Trigonal Ca2LaNbO6 from first principles

This crystal was built from Ba2LaNbO6 (R-3; itself a constructed crystal) by replacing Ba by Ca.

Structure relaxed by r2SCAN in our DFT code. Also run on that structure: the hybrid HSE06 (our DFT code) and the hybrid B3LYP+SOC (our DFT code). Relaxed separately: PBEsol (our DFT code).

Computing times, on virtual CPUs of a shared AMD EPYC server
Method | k-points | One run
r2SCAN (our DFT code) | 5×5×5 | 30 s on 1 CPU
PBEsol (our DFT code) | 5×5×5 | 18 s on 1 CPU
mBEEF (VASP) | 5×5×5 | not given
HSE06 (our DFT code) | 3×3×3 | 33 s on 1 CPU
B3LYP+SOC (our DFT code) | 3×3×3 | 1.7 min on 2 CPUs
HSE06+BSE (VASP) | 5×5×5 | not given
One run is the wall time to compute the 10-atom cell from scratch, at fixed geometry with those k-points, plus any analysis of its bands, orbitals and charges, which differs between methods. The time of a method with +BSE in its name includes its semilocal bands and screening, but not the run whose gap it borrows.

B3LYP is a global hybrid with parameters that were fitted to molecules.

The crystal is trigonal, R-3 (No. 148, hexagonal axes), with a = 5.929 Å, c = 14.246 Å. Its sites are O 18f (0.0520, 0.4077, 0.2509); Nb 3b (0, 0, 1/2); Ca 6c (0, 0, 0.2797); La 3a (0, 0, 0). Ca has 6 O at 2.32 to 2.52 Å; La has 6 O at 2.41 Å; Nb has 6 O at 2.00 Å.

Band gap (eV): r2SCAN gives 3.88, HSE06 gives 4.92, PBEsol gives 3.44, B3LYP+SOC gives 5.25
Formation energy (eV/atom): r2SCAN gives −3.279, PBEsol gives −3.088
Volume per atom (Å³): r2SCAN gives 14.46, PBEsol gives 14.22
Mean static permittivity: r2SCAN gives 36.7, PBEsol gives 36.1
Bulk modulus (GPa): PBEsol gives 130
Harmonic-mean electron mass (m_e): r2SCAN gives 1.045, PBEsol gives 0.996
Harmonic-mean hole mass (m_e): r2SCAN gives 2.93, PBEsol gives 2.80
Mean electronic permittivity: r2SCAN gives 4.26, PBEsol gives 4.67
Shear modulus (GPa): PBEsol gives 62
Debye temperature from elasticity (K): PBEsol gives 493
Highest TO phonon at Γ (cm⁻¹): r2SCAN gives 743, PBEsol gives 733

In r2SCAN the gap is indirect; the valence edge is mainly O p.

At 0 K, r2SCAN finds no imaginary vibration at the zone centre.